Relaxed structures: amorphous C65B25N10 at 3.435 g/cm³

A learned potential made each cell by melting and quenching, and DFT then relaxed it at 0 K.

A cell of the glass, at a fixed density (B24C63N10), relaxed in r2SCAN+rVV10:
97
Lattice="8.2373 0 0 0 8.2373 0 0 0 8.2373" pbc="T T T"
B 4.187 1.869 0.021
C 4.509 4.562 0.134
C 1.915 6.744 0.233
C 0.42 6.895 0.171
B 6.456 1.275 0.409
B 0.336 4.501 0.491
C 6.11 6.986 0.547
C 3.209 0.745 0.569
C 4.602 7.028 0.625
C 4.351 3.154 0.824
B 7.642 3.262 0.879
C 2.352 1.931 1.025
B 0.961 1.27 1.085
N 4.244 5.632 1.089
N 6.471 4.186 1.267
C 0.006 7.116 1.555
C 3.952 8.084 1.559
N 6.05 1.414 1.734
C 3.064 5.374 1.696
C 2.187 6.536 1.744
C 3.279 2.833 1.825
B 5.607 3.109 1.76
C 6.84 6.681 1.836
C 0.268 0.279 2.019
C 0.315 4.932 2.017
C 2.656 4.133 2.224
C 7.05 5.184 2.226
C 0.134 2.773 2.261
B 4.883 0.712 2.389
C 0.904 6.237 2.367
C 7.216 0.778 2.582
C 3.016 7.513 2.599
B 1.271 3.637 2.77
C 4.22 2.009 3.085
C 5.261 3.087 3.21
B 6.718 7.573 3.17
C 7.626 1.975 3.338
B 3.483 5.009 3.428
B 0.965 0.113 3.475
C 2.418 0.389 3.458
N 5.397 7.977 3.614
C 3.48 6.529 3.664
B 2.886 1.814 3.768
C 6.949 5.188 3.765
C 0.797 6.689 3.759
C 6.54 2.744 4.029
C 4.571 4.111 3.955
C 7.589 6.526 4.178
C 0.275 1.284 4.33
B 1.861 3.185 4.302
B 4.989 0.951 4.355
B 2.129 6.081 4.482
C 4.555 7.167 4.47
C 7.004 4.049 4.618
B 5.591 4.961 4.748
B 2.642 0.432 5.086
C 5.991 1.856 5.087
C 0.989 2.277 5.099
N 4.104 0.129 5.24
C 2.289 4.342 5.217
C 4.623 3.746 5.336
C 7.972 0.584 5.424
C 2.37 1.95 5.39
C 5.148 6.244 5.496
C 7.656 6.604 5.662
C 6.765 0.907 5.839
B 1.473 5.479 5.852
C 7.448 3.978 6.007
C 2.507 6.535 5.989
C 5.32 2.695 6.079
C 3.447 3.994 6.116
N 0.304 2.896 6.173
C 0.346 7.783 6.208
C 6.3 6.719 6.331
C 1.934 7.837 6.297
B 8.175 5.338 6.401
B 1.097 4.067 6.521
C 3.947 6.246 6.489
C 4.608 0.279 6.601
C 3.035 2.54 6.59
C 6.049 8.192 6.676
C 4.397 1.775 6.824
B 6.338 3.472 7.048
B 8.037 1.915 7.127
C 3.684 4.973 7.202
C 4.004 7.406 7.459
C 8.18 8.035 7.644
B 2.308 5.42 7.675
C 6.48 5.95 7.769
C 2.636 7.912 7.773
N 0.617 1.041 7.916
N 1.567 4.128 7.94
N 7.963 5.693 7.874
N 6.977 2.432 7.98
B 2.251 2.814 7.952
C 6.662 8.18 8.03
C 5.93 4.607 8.098

A cell of the glass, at a fixed density (B26C67N10), relaxed in r2SCAN+rVV10:
103
Lattice="8.3995 0 0 0 8.3995 0 0 0 8.3995" pbc="T T T"
B 7.127 1.144 0.131
C 1.57 5.077 0.053
C 7.302 5.215 0.119
B 5.38 7.779 0.102
N 6.873 8.119 0.126
C 1.304 2.628 0.172
C 7.019 3.772 0.249
C 4.069 5.733 0.191
N 5.459 3.59 0.325
B 4.983 2.083 0.589
N 4.232 8.032 1.004
B 4.701 4.651 1.091
N 3.582 1.984 1.164
C 0.843 0.404 1.312
C 3.797 6.717 1.335
C 1.086 7.263 1.3
C 0.826 3.175 1.406
C 7.729 3.227 1.435
C 7.134 5.884 1.387
B 6.803 7.356 1.415
C 7.272 1.792 1.521
B 3.43 0.595 1.621
B 1.767 4.56 1.563
C 5.84 1.818 1.938
N 3.401 4.324 1.933
B 2.465 6.894 2.061
C 1.986 0.109 2.207
C 6.085 5.154 2.167
B 8.313 6.634 2.185
C 8.161 0.852 2.277
B 3.569 2.929 2.317
B 6.94 3.898 2.519
B 4.767 6.073 2.554
B 1.228 2.563 2.731
C 6.171 7.862 2.701
C 5.024 2.756 2.797
C 7.622 7.952 2.774
C 5.62 0.768 2.911
C 1.362 4.992 3.096
C 3.745 5.17 3.18
N 2.518 2.682 3.332
C 2.46 5.994 3.322
B 4.164 0.62 3.417
C 0.416 1.493 3.446
C 5.393 7.003 3.591
C 1.6 0.547 3.665
B 7.025 5.133 3.746
C 0.122 5.605 3.714
C 6.812 3.524 3.948
B 2.872 1.437 4.065
C 5.317 3.332 4.061
B 1.932 3.869 4.115
B 8.255 7.208 4.104
N 6.34 1.119 4.229
C 4.339 4.429 4.427
C 4.471 7.896 4.405
B 7.672 1.757 4.484
C 6.144 6.144 4.539
C 2.251 6.792 4.569
C 1.203 7.863 4.556
B 5.339 2.034 4.821
N 3.517 7.11 4.95
B 7.738 3.51 5.08
N 0.808 3.66 5.104
C 3.087 4.162 5.214
C 7.057 7.129 5.206
B 0.63 5.283 5.294
C 5.15 5.354 5.336
C 6.494 0.116 5.383
C 3.221 1.684 5.635
C 5.095 0.026 5.791
N 1.844 6.08 5.781
C 4.086 6.235 5.891
C 4.662 1.447 6.02
C 1.205 8.315 5.995
C 7.429 1.11 6.105
C 2.832 3.047 6.141
C 2.967 5.324 6.202
C 2.408 0.718 6.32
C 1.337 3.088 6.266
C 7.189 4.091 6.327
C 5.787 4.602 6.52
C 8.136 5.318 6.48
C 7.28 6.552 6.581
C 0.078 0.366 6.849
C 1.736 7.164 6.831
B 4.449 7.445 6.854
C 2.998 7.969 7.147
C 6.786 1.861 7.218
C 5.278 2.031 7.266
C 4.95 3.519 7.341
C 0.593 2.922 7.389
C 7.507 3.145 7.402
C 6.257 5.758 7.402
C 3.427 3.467 7.468
C 7.871 7.549 7.524
C 2.429 0.828 7.742
C 2.924 4.949 7.698
C 0.288 5.292 7.889
C 5.147 6.465 7.941
B 0.868 6.848 8.116
B 0.963 0.938 8.225
B 2.799 2.267 8.348

A cell of the glass, at a fixed density (B24C63N10), relaxed in r2SCAN+rVV10:
97
Lattice="8.2373 0 0 0 8.2373 0 0 0 8.2373" pbc="T T T"
B 2.354 0.877 0.059
C 7.902 1.184 0.076
C 7.607 3.972 0.207
C 2.264 6.59 0.249
C 3.604 1.85 0.413
C 3.785 0.342 0.472
N 0.942 0.443 0.586
C 6.171 3.597 0.632
N 6.703 1.012 0.909
B 4.957 4.558 0.996
B 2.315 4.445 1.169
N 5.062 6.098 1.191
C 7.699 6.202 1.408
B 6.161 2.257 1.482
C 8.04 4.665 1.506
C 2.509 6.16 1.536
C 3.679 2.507 1.765
C 3.754 4.02 1.823
C 6.319 6.636 1.849
B 6.255 8.227 1.796
C 3.84 8.142 1.871
B 1.173 0.15 1.958
C 3.88 6.623 1.957
C 1.087 4.149 2.074
C 1.235 2.688 2.225
B 6.901 4.069 2.26
C 0.15 1.993 2.42
N 4.919 1.993 2.433
C 2.574 0.476 2.534
C 2.523 2.03 2.537
C 5.027 0.468 2.636
N 7.155 2.677 2.562
B 0.255 7.002 2.61
C 1.673 6.284 2.795
B 8.196 0.573 3.03
C 3.794 4.601 3.248
C 1.304 4.9 3.321
C 3.909 6.155 3.333
C 6.253 6.173 3.287
C 6.208 4.705 3.431
C 6.64 2.289 3.843
C 5.124 2.579 3.843
C 7.601 6.55 3.845
C 7.074 0.95 3.875
N 2.529 4.176 3.934
C 2.622 6.743 3.859
C 2.571 8.213 3.916
B 2.639 2.571 3.988
C 4.991 4.073 3.977
C 5.079 6.695 4.079
C 5.063 8.184 4.144
C 0.106 5.286 4.336
B 1.223 0.533 4.446
C 7.177 4.456 4.523
C 3.987 2.06 4.71
B 3.769 0.513 4.795
C 7.393 3.039 4.84
C 6.415 0.305 4.896
N 1.553 1.967 4.912
C 7.32 7.382 5.049
B 0.598 2.975 5.061
C 2.518 6.139 5.192
C 2.508 4.644 5.296
C 0.485 7.789 5.309
C 4.932 4.479 5.479
B 5.214 6.048 5.47
C 1.234 4.082 5.917
B 1.157 6.62 5.897
C 3.618 2.626 6.018
C 3.647 4.094 6.026
B 6.935 5.057 5.971
C 0.411 5.281 5.983
C 6.653 6.572 6.071
N 3.412 0.037 6.245
C 6.539 1.233 6.28
C 2.223 2.096 6.297
C 6.979 2.695 6.26
B 3.172 6.835 6.281
C 5.976 3.906 6.493
C 0.845 8.196 6.665
C 2.189 0.746 6.8
C 7.616 0.397 7.096
N 5.392 1.267 7.082
C 1.444 3.165 7.118
C 5.578 7.079 7.097
B 4.583 0.082 7.277
C 6.991 7.302 7.386
B 4.519 2.358 7.487
B 3.435 4.564 7.458
B 7.818 5.14 7.487
B 8.17 2.72 7.645
C 3.3 6.134 7.599
C 5.195 3.766 7.749
B 4.715 6.348 8.039
B 0.982 7.291 8.032
N 2.303 3.893 8.065
C 7.896 6.488 8.205

A cell of the glass, at a fixed density (B26C67N10), relaxed in r2SCAN+rVV10:
103
Lattice="8.3995 0 0 0 8.3995 0 0 0 8.3995" pbc="T T T"
C 4.3 4.501 0.031
C 6.615 5.909 0.005
B 6.613 3.385 0.134
C 5.15 8.05 0.134
B 5.053 1.452 0.225
B 8.083 5.182 0.215
C 1.421 3.327 0.606
C 5.82 4.751 0.588
C 2.663 2.647 0.731
C 6.447 7.24 0.737
C 7.519 8.358 0.69
C 1.589 6.745 0.91
C 1.595 8.346 0.939
N 7.392 2.441 1.038
B 6.653 1.158 1.124
C 3.812 3.573 1.076
C 3.002 6.312 1.068
B 4.008 7.688 1.176
C 4.511 2.286 1.467
C 0.297 0.088 1.708
C 2.836 0.201 1.654
C 3.082 1.665 1.749
C 0.016 4.967 1.723
C 0.874 3.746 1.89
C 5.979 5.119 2.055
C 0.881 6.132 2.105
B 8.231 2.683 2.23
C 6.182 6.744 2.171
C 3.733 4.274 2.399
C 3.129 5.661 2.41
N 6.142 1.091 2.513
C 4.867 7.31 2.496
N 0.198 1.264 2.684
C 0.288 7.336 2.687
B 5.275 2.197 2.79
N 5.047 4.543 2.878
B 7.388 4.737 2.874
C 2.753 1.963 3.1
C 1.825 5.512 3.1
B 4.968 0.316 3.212
C 1.589 4.057 3.184
C 7.342 7.029 3.237
B 2.782 7.986 3.162
C 3.776 6.703 3.268
C 2.93 3.448 3.378
B 7.288 1.087 3.487
B 1.352 1.557 3.543
N 7.761 3.358 3.536
N 1.311 7.708 3.719
C 3.528 0.86 3.757
C 7.441 5.773 4.009
C 5.033 4.879 4.242
C 7.1 8.159 4.166
C 7.013 2.402 4.333
C 5.494 2.455 4.314
C 0.67 3.564 4.281
B 1.635 6.282 4.46
C 5.706 8.138 4.497
C 4.145 6.167 4.601
C 3.324 3.517 4.793
C 6.2 5.57 4.817
C 1.271 2.264 4.989
C 4.804 3.584 4.954
C 0.207 5.777 4.981
B 0.926 8.367 4.973
C 5.378 6.881 5.115
B 3.238 0.594 5.246
B 5.409 1.123 5.291
C 7.875 8.15 5.396
C 2.637 2.537 5.514
C 0.408 4.438 5.498
N 2.965 6.076 5.49
N 2.079 0.055 5.723
C 7.471 2.385 5.752
C 0.375 1.793 6.03
B 2.842 4.66 6.001
B 8.274 6.771 6.021
C 6.379 4.816 6.135
N 4.314 0.544 6.196
C 7.599 3.886 6.217
C 6.51 1.494 6.385
C 5.225 3.762 6.372
N 1.466 4.427 6.467
B 6.123 7.295 6.533
C 7.047 0.151 6.614
C 3.127 2.64 6.856
C 3.219 6.734 6.946
C 3.91 4.01 7.045
C 6.577 5.963 7.021
B 4.448 7.719 7.047
B 2.029 7.827 7.024
B 4.202 1.564 7.246
B 5.693 2.44 7.276
C 0.525 7.211 7.274
C 0.534 1.289 7.446
C 8.052 0.064 7.692
C 7.873 3.84 7.651
B 1.028 4.162 7.777
C 1.819 0.687 7.979
C 2.802 1.804 7.958
B 3.525 5.817 8.18
B 0.125 2.548 8.349
C 0.737 6.276 8.261

A cell of the glass, at a fixed density (B24C63N10), relaxed in r2SCAN+rVV10:
97
Lattice="8.2373 0 0 0 8.2373 0 0 0 8.2373" pbc="T T T"
C 6.085 2.641 0.07
B 1.511 2.513 0.165
C 5.937 0.37 0.285
B 5.46 4.146 0.416
C 3.936 4.136 0.605
B 1.286 5.356 0.625
C 8.233 4.281 0.755
N 3.668 6.544 0.83
B 8.126 1.592 0.936
C 3.389 1.699 0.916
C 1.32 7.923 0.933
C 3.044 5.228 1.117
C 0.45 6.778 1.24
B 7.143 6.842 1.153
C 6.738 2.122 1.34
C 3.654 3.016 1.492
B 2.721 7.58 1.523
C 2.207 2.621 1.611
C 6.12 5.714 1.634
C 6.151 0.747 1.68
B 1.043 3.709 1.703
B 6.968 4.453 1.665
C 0.491 0.598 1.919
N 3.492 0.607 1.884
B 4.676 6.209 1.972
C 7.345 8.148 2.154
C 0.958 6.165 2.296
C 6.752 3.142 2.39
C 4.835 0.342 2.473
C 3.304 5.466 2.534
C 2.305 6.561 2.678
B 2.395 1.701 2.875
C 4.107 3.21 2.9
B 6.653 5.493 3.128
C 5.575 3.132 3.249
N 0.787 4.124 3.153
C 0.098 5.427 3.194
C 4.858 7.241 3.215
C 1.134 0.991 3.272
C 3.466 4.432 3.519
B 7.868 3.184 3.564
C 7.253 7.922 3.589
N 3.477 2.213 3.772
C 6.239 6.896 3.803
B 4.458 1.099 3.908
N 0.131 1.84 4.001
C 5.84 4.4 3.997
C 2.344 6.983 4.029
C 5.764 1.9 4.095
B 1.979 4.342 4.201
B 7.059 1.099 4.312
C 3.779 7.121 4.306
C 1.478 8.204 4.337
C 4.51 4.758 4.544
N 0.363 5.999 4.539
C 0.139 7.532 4.57
C 6.999 4.034 4.866
C 1.767 5.881 4.882
C 3.864 0.15 4.961
N 1.545 3.391 5.198
B 0.535 2.453 5.287
B 3.829 2.567 5.34
B 4.249 6.043 5.333
B 6.582 6.664 5.327
C 7.626 5.313 5.431
C 2.48 0.483 5.522
C 5.343 2.232 5.494
C 7.106 0.836 5.915
C 7.647 7.692 5.857
C 6.251 3.312 5.995
B 4.05 4.312 6.018
N 5.361 6.8 6.051
C 4.728 8.152 6.114
C 5.673 1.054 6.346
N 2.958 1.742 6.279
B 2.307 3.051 6.308
C 2.026 6.321 6.372
C 8.034 1.911 6.592
C 5.412 4.274 6.591
C 0.001 5.115 6.711
C 2.272 7.832 6.699
C 3.327 5.69 6.77
C 7.093 2.963 7.153
B 8.206 7.342 7.206
C 3.692 7.972 7.246
C 0.94 5.913 7.314
C 5.587 6.468 7.436
B 3.159 4.248 7.543
C 6.069 5.053 7.518
N 1.939 3.535 7.566
C 7.562 4.292 7.628
C 1.119 0.049 7.722
B 3.733 1.245 7.678
C 4.089 6.643 7.747
C 0.56 1.432 7.788
C 5.335 1.441 7.752
C 6.522 7.421 8.111

A cell of the glass, at a fixed density (B26C67N10), relaxed in r2SCAN+rVV10:
103
Lattice="8.3995 0 0 0 8.3995 0 0 0 8.3995" pbc="T T T"
C 3.127 4.266 0.043
N 3.811 0.894 0.056
C 3.378 5.764 0.219
N 1.303 6.801 0.201
C 7.934 1.75 0.335
C 5.671 2.224 0.297
C 1.68 3.711 0.259
C 7.788 4.377 0.356
B 0.071 7.769 0.356
B 6.143 8.094 0.405
C 2.772 0.133 0.601
C 4.752 6.232 0.603
C 4.398 1.832 0.935
C 5.66 5.133 0.866
C 1.748 1.202 1.003
N 7.303 7.18 1.008
C 0.339 0.722 1.056
C 7.651 3.12 1.17
C 3.842 3.335 1.225
C 2.337 6.327 1.163
B 7.216 5.706 1.259
C 6.225 2.937 1.481
C 5.179 4.065 1.738
C 3.062 7.524 1.744
B 1.465 3.958 1.825
N 5.465 8.208 1.752
C 4.584 7.052 1.863
C 4.951 1.07 2.221
C 1.738 5.471 2.2
C 2.78 3.069 2.324
B 6.907 7.831 2.313
C 8.365 0.479 2.448
C 2.067 1.745 2.353
N 0.104 3.308 2.374
C 6.098 1.935 2.508
N 7.667 5.654 2.712
C 0.638 6.202 2.941
B 0.65 2.016 3.071
C 5.256 6.29 3.143
C 2.439 7.821 3.058
B 7.211 1.168 3.153
C 5.132 4.748 3.158
B 0.813 7.797 3.197
B 7.744 4.265 3.337
C 6.727 6.661 3.344
B 2.687 5.519 3.449
B 2.797 0.912 3.514
C 4.347 0.853 3.593
C 3.216 3.398 3.637
B 5.946 2.578 3.849
C 6.263 4.026 3.909
C 3.83 4.621 3.917
C 3.032 6.938 4.036
C 1.115 5.582 4.234
C 4.485 6.906 4.29
B 4.573 2.085 4.541
C 0.867 1.942 4.644
C 0.324 4.504 4.603
N 0.225 7.916 4.614
C 7.029 1.117 4.711
C 4.857 8.298 4.651
C 3.076 2.7 4.8
B 7.209 7.188 4.753
C 2.297 1.502 4.869
C 2.119 6.309 5.038
C 0 0.9 5.196
C 6.295 8.316 5.275
B 0.571 3.245 5.406
C 6.314 4.326 5.368
B 7.578 5.07 5.381
B 3.903 4.838 5.537
B 6.188 2.057 5.6
C 4.734 6.339 5.598
B 1.069 7.324 5.644
C 4.142 0.238 5.975
C 4.827 1.568 6.038
C 3.399 3.406 6.011
C 5.395 5.214 6.035
C 2.75 0.796 6.119
N 7.372 6.243 6.062
C 2.595 5.711 6.296
C 6.772 3.256 6.406
C 1.75 8.331 6.617
B 0.396 0.717 6.697
C 0.085 6.743 6.679
C 4.373 7.293 6.747
N 4.195 2.579 6.836
C 8.379 3.233 6.816
B 2.769 4.344 6.914
B 6.673 0.121 7.01
B 6.269 5.919 7.125
C 3.16 6.641 7.339
N 8.019 7.962 7.323
B 3.069 1.722 7.443
B 5.559 2.921 7.38
C 0.411 2.008 7.562
B 0.814 5.798 7.579
C 0.52 4.324 7.843
C 5.417 7.067 7.81
C 2.223 7.672 7.84
C 1.764 2.244 8.224
C 6.606 4.91 8.234
C 6.611 1.124 8.28
